Relaxed surfaces of NbTiMg2NO5 (P-1)

Miller indices refer to the conventional cell with roughly a = 5.2 Å, b = 5.2 Å, c = 9.8 Å, alpha = 74.8°, beta = 90.0°, gamma = 120.0°. A slab's termination, or an adsorbate's site, needn't be the most stable one. Unless it was free, the lattice is the bulk crystal's, which may come from another functional.

A (001) slab (8 Mg, 4 N, 4 Nb, 20 O and 4 Ti atoms), relaxed in r2SCAN with the first 21 atoms held:
40
Lattice="5.1134 0 0 2.5376 4.498 0 0 0 32.9296" pbc="T T F"
Mg 0.038 0.062 11.972
N 3.268 0.143 12.94
O 1.014 1.608 12.914
O 3.392 2.904 12.872
Nb 5.109 3.104 13.702
Nb 2.542 1.394 14.44
O 6.637 2.89 15.228
N 4.383 4.355 15.202
O 4.259 1.594 15.271
Mg 7.613 4.436 16.171
Mg 5.077 2.909 16.759
O 3.524 0.019 17.658
O 0.831 1.241 17.661
O 3.201 2.983 17.653
Ti 2.526 1.417 18.434
Ti 2.498 4.4 19.077
O 1.656 0.079 19.85
O 4.076 1.301 19.853
O 1.824 2.835 19.858
Mg 5.061 2.908 20.753
Mg 2.525 1.382 21.34
Mg 2.598 1.593 8.111
O 5.816 1.629 8.304
O 3.544 3.234 8.3
O 6.027 4.417 8.31
Ti 5.151 0.097 9.094
Ti 5.127 3.087 9.594
O 1.616 0.006 10.464
O 4.403 1.538 10.456
O 6.818 3.221 10.463
Mg 2.571 1.591 11.42
N 5.767 1.444 22.328
O 3.473 2.925 22.3
O 5.88 4.236 22.266
Nb 7.589 4.434 23.159
Nb 5.027 2.738 23.78
N 4.356 1.224 24.602
O 6.712 2.956 24.625
O 4.041 4.209 24.572
Mg 2.438 1.301 24.962

A (-113) slab (16 Mg, 8 N, 8 Nb, 40 O and 8 Ti atoms), relaxed in r2SCAN:
80
Lattice="5.1644 0 0 -0.0017 15.1005 0 0 0 25.8184" pbc="T T F"
O 1.563 1.636 7.439
O 1.568 9.056 7.667
N 4.431 0.517 8.05
O 0.717 4.414 8.254
O 4.35 8.045 8.3
O 0.72 11.725 8.271
Nb 0.179 2.584 8.522
Ti 0.218 9.978 8.614
Mg 0.167 13.806 8.6
Nb 2.838 1.034 8.726
Mg 0.139 6.36 8.787
Ti 2.728 8.531 8.942
N 3.504 2.896 9.097
Mg 2.536 12.105 9.111
Mg 2.513 4.715 9.191
O 3.52 10.348 9.219
O 1.993 14.248 9.199
O 1.992 6.731 9.35
O 0.953 2.042 10.132
O 4.187 13.087 10.098
O 1.041 9.47 10.154
O 4.162 5.604 10.284
O 3.287 0.828 10.901
O 3.311 8.285 11.027
N 1.739 12.189 11.032
O 1.681 4.642 11.07
Mg 2.529 2.766 11.343
Ti 2.575 6.61 11.33
Nb 2.457 14.174 11.267
Mg 2.586 10.24 11.36
Mg 5.086 1.329 11.745
Nb 0.045 12.566 11.658
Ti 5.144 5.012 11.765
Mg 0.005 8.777 11.787
N 0.774 14.505 11.971
O 4.39 3.32 12.083
O 0.871 6.921 12.059
O 4.418 10.799 12.086
O 3.559 5.984 12.803
O 3.48 13.594 12.801
O 1.465 2.131 13.016
O 1.542 9.622 13.017
O 0.633 4.795 13.735
O 0.604 12.416 13.732
O 4.152 1.194 13.759
N 4.248 8.711 13.847
Mg 5.017 14.438 14.032
Ti 5.044 3.102 14.053
Mg 5.102 6.786 14.073
Nb 4.977 10.649 14.16
Ti 2.448 1.505 14.489
Mg 2.494 5.349 14.475
Mg 2.436 12.976 14.458
Nb 2.564 9.042 14.552
O 3.342 3.473 14.748
N 3.282 11.026 14.786
O 1.711 14.93 14.792
O 1.737 7.287 14.918
O 0.862 2.511 15.534
O 4.07 6.073 15.686
O 0.834 10.128 15.72
O 3.98 13.745 15.664
O 3.032 1.384 16.468
Mg 2.511 3.4 16.627
O 3.028 8.967 16.62
O 1.501 12.867 16.6
N 1.519 5.218 16.721
Mg 2.485 11.11 16.708
Ti 2.294 14.684 16.877
Mg 4.884 1.755 17.031
Nb 2.185 7.081 17.092
Mg 4.854 9.409 17.219
Ti 4.804 13.238 17.204
Nb 4.844 5.53 17.296
O 0.673 0.07 17.519
O 4.302 11.491 17.547
O 4.306 3.701 17.564
N 0.592 7.598 17.768
O 3.454 14.159 18.152
O 3.461 6.479 18.38

A (01-1) slab (12 Mg, 6 N, 6 Nb, 30 O and 6 Ti atoms), relaxed in r2SCAN with the first 26 atoms held:
60
Lattice="5.1833 0 0 2.5514 11.847 0 0 0 25.9655" pbc="T T F"
O 3.306 6.374 10.936
O 4.196 9.123 10.899
O 4.45 3.696 11.381
Mg 5.185 5.707 11.549
N 3.683 0.885 11.557
Ti 2.617 7.939 11.695
O 6.929 9.849 11.845
O 6.091 7.43 12.306
Ti 5.219 9.34 12.455
N 1.601 4.547 12.593
Mg 2.651 11.572 12.602
O 0.834 1.736 12.77
O 4.53 10.905 13.214
O 3.64 8.156 13.251
Mg 2.677 1.094 13.411
Nb 5.338 3.366 13.518
O 4.393 5.319 13.548
O 3.533 2.829 14.111
Nb 2.588 4.782 14.141
Mg 5.249 7.054 14.249
O 5.948 9.09 14.445
O 6.838 11.839 14.408
O 1.909 6.412 14.89
N 1.142 3.601 15.066
Mg 2.644 8.423 15.058
Ti 5.259 10.655 15.204
O 6.03 3.944 7.5
O 1.573 6.597 7.545
Mg 2.532 3.276 8.212
Ti 5.407 5.412 8.213
O 4.332 7.342 8.338
O 3.542 4.86 8.756
Ti 2.737 6.691 8.884
N 3.967 1.808 9.058
Mg 5.333 8.735 9.253
O 5.845 10.744 9.255
O 2.002 8.307 9.743
O 6.241 5.475 9.844
Nb 2.729 0.568 9.995
O 1.705 2.567 9.954
Mg 2.479 10.236 10.024
O 0.837 0.117 10.46
Nb 5.077 2.098 10.534
Mg 2.609 4.425 10.758
O 1.882 0.708 15.414
Ti 5.219 0.249 15.923
O 3.592 10.177 15.858
Mg 2.853 2.407 15.959
N 4.163 7.265 16.125
O 3.36 4.341 16.315
O 4.684 1.813 16.677
O 6.483 10.871 16.701
Mg 5.2 3.929 16.795
Nb 2.671 6.056 17.114
O 1.738 7.965 17.164
O 6.103 5.432 17.63
Mg 2.707 9.569 17.614
Nb 5.039 7.465 17.765
O 4.381 9.064 18.43
N 3.715 6.252 18.571

A (1-11) slab (12 Mg, 6 N, 6 Nb, 30 O and 6 Ti atoms), relaxed in r2SCAN:
60
Lattice="5.1644 0 0 -0.2807 11.1098 0 0 0 24.7414" pbc="T T F"
O 1.632 10.211 7.386
N 0.854 1.867 7.522
O 1.7 4.818 7.562
O 0.702 7.445 7.67
Nb 2.372 0.887 7.863
Mg -0.005 3.867 7.912
Mg -0.066 9.306 7.919
Ti 2.148 6.478 8.112
O 3.59 2.5 8.386
O 3.437 8.004 8.525
O 3.976 10.877 8.579
O 4.011 5.431 8.683
Nb -0.001 1.31 9.289
Mg 2.533 3.97 9.3
Ti 4.819 6.927 9.398
Mg 2.42 9.554 9.382
N 1.743 0.574 9.659
O 0.647 3.332 9.807
O 1.47 6.23 9.808
O 0.496 8.896 9.883
O 4.413 1.482 11.131
O 4.204 7.085 11.162
N 3.291 4.24 11.292
O 3.232 9.775 11.276
Mg 2.602 0.602 11.609
Nb 4.981 3.534 11.583
Mg 2.356 6.256 11.632
Ti 4.931 9.035 11.575
O 0.818 4.98 12.345
O 0.766 10.428 12.315
O 1.555 2.201 12.397
O 1.326 7.863 12.426
Mg 0.017 0.925 13.109
Mg 4.936 6.58 13.133
Nb 2.557 3.647 13.158
Ti 2.326 9.255 13.166
N 4.246 2.941 13.449
O 4.024 8.516 13.465
O 3.333 0.096 13.579
O 3.124 5.7 13.61
O 0.903 0.951 14.933
O 1.726 3.849 14.934
O 1.597 9.395 14.858
N 0.63 6.607 15.083
Ti 2.718 0.254 15.343
Mg 5.004 3.211 15.442
Mg 4.837 8.737 15.359
Nb 2.374 5.872 15.453
O 3.526 1.75 16.058
O 3.281 7.413 16.162
O 3.82 10.287 16.216
O 3.948 4.681 16.356
Ti 0.225 0.703 16.63
Mg 2.378 3.314 16.83
Mg 2.159 8.984 16.822
Nb 0.001 6.294 16.879
O 1.39 10.845 17.071
O 0.673 2.363 17.179
N 1.519 5.314 17.219
O 0.46 8.08 17.355
